Relaxed structures: Fm-3m PaAs(100) on Fm-3m Ac(100)

1 cell of PaAs(100) on 1 of Ac(100), with [01-1] along [011]; the film is strained by −1.9% and −1.9% in the plane and +0.8% along its normal. The learned potential PET-MAD placed the film on the substrate, for up to three pairs of terminations. DFT then relaxed up to 6 Å on each side of the interface, with the rest of the substrate held and the rest of the film rigid, and the same atoms of each slab alone.

The interface (5 Ac, 4 As and 4 Pa atoms), relaxed in r2SCAN+rVV10:
13
Lattice="4.0002 0 0 0 4.0002 0 0 0 35.84" pbc="T T F"
Ac 3.998 0.007 6.788
Ac 2.001 2.006 9.394
Ac 0 0 12.078
Ac 1.983 2.003 14.751
Ac 3.954 0.005 17.48
As 1.722 0.01 20.222
Pa 3.71 2.01 20.616
Pa 1.724 0.011 23.245
As 3.726 2.011 23.43
As 1.718 0.012 26.135
Pa 3.723 2.01 26.274
Pa 1.717 3.993 28.889
As 3.713 1.987 29.305

The strained slab of Fm-3m PaAs(100) alone (4 As and 4 Pa atoms), relaxed in r2SCAN+rVV10:
8
Lattice="4.0002 0 0 0 4.0002 0 0 0 22.4" pbc="T T F"
As 1.672 0.025 6.631
Pa 3.671 2.025 7.066
Pa 1.673 0.033 9.68
As 3.673 2.034 9.87
As 1.671 0.038 12.573
Pa 3.676 2.036 12.712
Pa 1.67 0.018 15.327
As 3.666 2.013 15.743
